Relaxed structures: Fm-3m BaF2(111) on C2/c LuNbO4(010)

5 cells of BaF2(111) on 3 of LuNbO4(010), with [1-21] along [102]; the film is strained by −0.8% and −4.7% in the plane and +2.6% along its normal. The learned potential PET-MAD placed the film on the substrate, for up to three pairs of terminations. DFT then relaxed up to 6 Å on each side of the interface, with the rest of the substrate held and the rest of the film rigid, and the same atoms of each slab alone.

The interface (30 Ba, 60 F, 24 Lu, 24 Nb and 96 O atoms), relaxed in r2SCAN+rVV10:
234
Lattice="5.365 5.1506 0 -9.6918 5.1506 0 0 0 56" pbc="T T F"
O -4.888 4.057 6.792
O 0.131 4.057 6.792
O -6.963 6.26 6.788
O -1.944 6.26 6.788
O 3.075 6.26 6.788
O -4.542 9.208 6.792
Lu -3.595 2.579 7.788
Lu 1.424 2.579 7.788
Nb -5.93 5.156 7.82
Nb -0.911 5.156 7.82
Nb 4.108 5.156 7.82
Lu -3.249 7.729 7.788
O -0.031 1.246 8.664
O -7.148 3.906 8.658
O -2.129 3.906 8.658
O 2.89 3.906 8.658
O -4.704 6.397 8.664
O 0.315 6.397 8.664
O -4.585 3.845 9.464
O 0.434 3.845 9.464
O -7.267 6.457 9.46
O -2.248 6.457 9.46
O 2.771 6.456 9.46
O -4.239 8.996 9.464
Nb -8.436 5.152 10.24
Nb -3.418 5.152 10.24
Nb 1.601 5.152 10.24
Lu -1.081 2.576 10.475
Lu -5.754 7.727 10.475
Lu -0.735 7.727 10.475
O 0.046 0.864 11.354
O -7.228 4.286 11.352
O -2.209 4.286 11.352
O 2.81 4.286 11.352
O -4.626 6.015 11.354
O 0.392 6.015 11.354
O -2.38 1.707 12.196
O -4.802 3.443 12.196
O 0.216 3.443 12.196
O -7.053 6.858 12.196
O -2.034 6.858 12.196
O -4.456 8.594 12.196
Lu -5.928 5.151 13.107
Lu -0.909 5.151 13.107
Lu 4.11 5.151 13.107
Nb -3.591 2.575 13.304
Nb 1.428 2.575 13.304
Nb -3.245 7.726 13.304
O 0.281 1.284 14.14
O -2.444 3.866 14.14
O 2.575 3.866 14.14
O -4.392 6.435 14.14
O 0.627 6.435 14.14
O -2.098 9.017 14.14
O -2.229 1.284 14.822
O -4.954 3.867 14.822
O 0.065 3.866 14.822
O -6.901 6.435 14.822
O -1.883 6.435 14.822
O -4.608 9.017 14.822
Nb -1.082 2.575 15.658
Nb -5.755 7.726 15.658
Nb -0.736 7.726 15.658
Lu -8.437 5.151 15.855
Lu -3.418 5.151 15.855
Lu 1.601 5.151 15.855
O 0.13 1.707 16.766
O -2.293 3.443 16.766
O 2.726 3.443 16.766
O -4.543 6.858 16.766
O 0.476 6.858 16.766
O -1.947 8.594 16.766
O -4.716 4.283 17.551
O 0.303 4.283 17.551
O -7.139 6.019 17.551
O -2.12 6.019 17.551
O 2.899 6.018 17.551
O -4.37 9.433 17.551
Lu -3.591 2.575 18.462
Lu 1.428 2.575 18.462
Lu -3.245 7.726 18.462
Nb -5.928 5.151 18.659
Nb -0.909 5.151 18.659
Nb 4.11 5.151 18.659
O -0.108 1.291 19.495
O -7.074 3.86 19.495
O -2.056 3.86 19.495
O 2.963 3.859 19.495
O -4.781 6.442 19.495
O 0.238 6.442 19.495
O -4.565 3.86 20.177
O 0.454 3.859 20.177
O -7.29 6.442 20.177
O -2.271 6.442 20.177
O 2.748 6.442 20.177
O -4.219 9.01 20.177
Nb -8.437 5.151 21.013
Nb -3.418 5.151 21.013
Nb 1.601 5.151 21.013
Lu -1.082 2.575 21.21
Lu -5.755 7.726 21.21
Lu -0.736 7.726 21.21
O 0.043 0.868 22.121
O -7.226 4.283 22.121
O -2.207 4.283 22.121
O 2.812 4.283 22.121
O -4.629 6.019 22.121
O 0.389 6.019 22.121
O -2.369 1.705 22.941
O 0.221 3.441 22.905
O -4.805 3.452 22.915
O -7.042 6.853 22.946
O -2.025 6.857 22.897
O -4.458 8.605 22.889
Lu 4.095 5.137 23.82
Lu -5.915 5.153 23.834
Lu -0.899 5.158 23.803
Nb -3.585 2.599 24.024
Nb 1.409 2.561 24.028
Nb -3.242 7.737 23.99
O 0.227 1.28 24.845
O 2.588 3.844 24.843
O -2.395 3.867 24.818
O 0.621 6.446 24.826
O -4.403 6.457 24.804
O -2.073 9.021 24.837
O 0.114 3.857 25.527
O -1.9 6.475 25.539
O -4.553 8.998 25.508
O -2.27 1.244 25.65
O -4.851 3.915 25.552
O -7.016 6.446 25.643
Nb -0.7 7.794 26.35
Nb -1.051 2.545 26.376
Nb -5.777 7.743 26.357
Lu -8.516 5.065 26.537
Lu 1.514 5.126 26.517
Lu -3.304 5.226 26.522
O -2.145 3.559 27.42
O -4.749 6.658 27.404
O 0.07 1.638 27.524
O -6.988 3.736 27.492
O 3.022 3.708 27.498
O 0.431 6.884 27.45
F 0.77 4.447 28.404
F -2.348 5.995 28.363
F -4.032 9.514 28.449
F -5.835 5.399 29.605
F -3.053 2.279 29.669
Ba -4.093 7.166 29.942
Ba -5.398 2.974 29.963
Ba -1.297 4.034 29.959
Ba 2.864 5.091 29.985
Ba -8.131 6.103 30.02
F -6.466 7.892 30.92
F -0.696 1.604 30.955
F -3.521 4.817 30.961
F 0.463 5.683 30.986
F -2.408 8.86 30.971
F -5.354 3.001 32.643
F 2.855 5.067 32.65
F -1.245 4.021 32.691
F -8.128 6.107 32.662
F -4.076 7.152 32.677
Ba -0.776 1.642 33.646
Ba -3.582 4.729 33.605
Ba 0.508 5.755 33.63
Ba -6.38 7.818 33.647
Ba -2.298 8.844 33.644
F -3.103 2.324 34.598
F 0.982 3.355 34.598
F -5.907 5.415 34.598
F -1.822 6.445 34.598
F -4.626 9.535 34.598
F -0.753 1.637 36.338
F -3.557 4.727 36.338
F 0.527 5.757 36.338
F -6.361 7.818 36.338
F -2.277 8.848 36.338
Ba -3.076 2.324 37.292
Ba 1.008 3.354 37.292
Ba -5.88 5.415 37.292
Ba -1.796 6.445 37.292
Ba -4.599 9.535 37.292
F -5.399 3.011 38.244
F -1.315 4.041 38.244
F 2.77 5.071 38.244
F -8.203 6.102 38.244
F -4.118 7.132 38.244
F -3.05 2.324 39.984
F 1.035 3.354 39.984
F -5.853 5.414 39.984
F -1.769 6.444 39.984
F -4.573 9.534 39.984
Ba -5.372 3.011 40.938
Ba -1.288 4.041 40.938
Ba 2.796 5.071 40.938
Ba -8.176 6.101 40.938
Ba -4.092 7.131 40.938
F -0.807 1.638 41.89
F -3.611 4.728 41.89
F 0.474 5.758 41.89
F -6.414 7.818 41.89
F -2.33 8.849 41.89
F -5.346 3.01 43.63
F -1.261 4.04 43.63
F 2.823 5.071 43.63
F -8.149 6.101 43.63
F -4.065 7.131 43.63
Ba -0.791 1.636 44.595
Ba -3.594 4.727 44.595
Ba 0.49 5.757 44.595
Ba -6.398 7.817 44.595
Ba -2.314 8.847 44.595
F -3.117 2.325 45.564
F 0.967 3.355 45.564
F -5.921 5.415 45.564
F -1.837 6.445 45.564
F -4.64 9.535 45.564
F -0.773 1.634 47.264
F -3.576 4.724 47.264
F 0.508 5.754 47.264
F -6.38 7.815 47.264
F -2.296 8.845 47.264
Ba -3.099 2.32 48.238
Ba 0.985 3.35 48.238
Ba -5.902 5.41 48.238
Ba -1.818 6.44 48.238
Ba -4.622 9.53 48.238
F -5.419 3.009 49.148
F -1.334 4.039 49.148
F 2.75 5.069 49.148
F -8.222 6.099 49.148
F -4.138 7.129 49.148

The strained slab of Fm-3m BaF2(111) alone (30 Ba and 60 F atoms), relaxed in r2SCAN+rVV10:
90
Lattice="5.365 5.1506 0 -9.6918 5.1506 0 0 0 33.6" pbc="T T F"
F -3.023 2.312 6.768
F 1.057 3.344 6.769
F -5.83 5.402 6.769
F -1.747 6.436 6.767
F -4.548 9.526 6.771
Ba -5.351 2.999 7.677
Ba -1.268 4.031 7.675
Ba 2.818 5.06 7.681
Ba -8.157 6.09 7.677
Ba -4.071 7.12 7.676
F -3.589 4.717 8.649
F 0.495 5.748 8.65
F -0.785 1.627 8.652
F -6.393 7.808 8.651
F -2.308 8.837 8.651
F -5.328 3.003 10.351
F -1.245 4.034 10.35
F 2.84 5.063 10.351
F -8.132 6.093 10.35
F -4.049 7.122 10.351
Ba -0.771 1.629 11.321
Ba -3.575 4.718 11.322
Ba 0.509 5.749 11.321
Ba -6.378 7.809 11.321
Ba -2.294 8.838 11.319
F -3.1 2.317 12.284
F 0.984 3.347 12.284
F -5.904 5.407 12.284
F -1.82 6.437 12.284
F -4.623 9.528 12.284
F -0.751 1.629 14.024
F -3.555 4.72 14.024
F 0.53 5.75 14.024
F -6.358 7.81 14.024
F -2.274 8.84 14.024
Ba -3.074 2.317 14.977
Ba 1.011 3.347 14.977
Ba -5.878 5.407 14.977
Ba -1.793 6.437 14.977
Ba -4.597 9.527 14.977
F -5.396 3.004 15.93
F -1.312 4.034 15.93
F 2.772 5.064 15.93
F -8.2 6.094 15.93
F -4.116 7.124 15.93
F -3.047 2.316 17.67
F 1.037 3.346 17.67
F -5.851 5.406 17.67
F -1.766 6.436 17.67
F -4.57 9.527 17.67
Ba -5.37 3.003 18.623
Ba -1.285 4.033 18.623
Ba 2.799 5.064 18.623
Ba -8.174 6.094 18.623
Ba -4.089 7.124 18.623
F -0.804 1.63 19.576
F -3.608 4.721 19.576
F 0.476 5.751 19.576
F -6.412 7.811 19.576
F -2.327 8.841 19.576
F -5.343 3.003 21.316
F -1.259 4.033 21.316
F 2.826 5.063 21.316
F -8.147 6.093 21.316
F -4.062 7.123 21.316
Ba -0.788 1.629 22.281
Ba -3.592 4.719 22.281
Ba 0.493 5.749 22.281
Ba -6.396 7.809 22.281
Ba -2.311 8.839 22.281
F -3.115 2.317 23.25
F 0.97 3.347 23.25
F -5.918 5.407 23.25
F -1.834 6.437 23.25
F -4.638 9.528 23.25
F -0.77 1.626 24.95
F -3.574 4.717 24.95
F 0.51 5.747 24.95
F -6.378 7.807 24.95
F -2.293 8.837 24.95
Ba -3.096 2.312 25.924
Ba 0.988 3.342 25.924
Ba -5.9 5.402 25.924
Ba -1.816 6.433 25.924
Ba -4.619 9.523 25.924
F -5.416 3.001 26.833
F -1.332 4.031 26.833
F 2.753 5.061 26.833
F -8.22 6.092 26.833
F -4.135 7.122 26.833
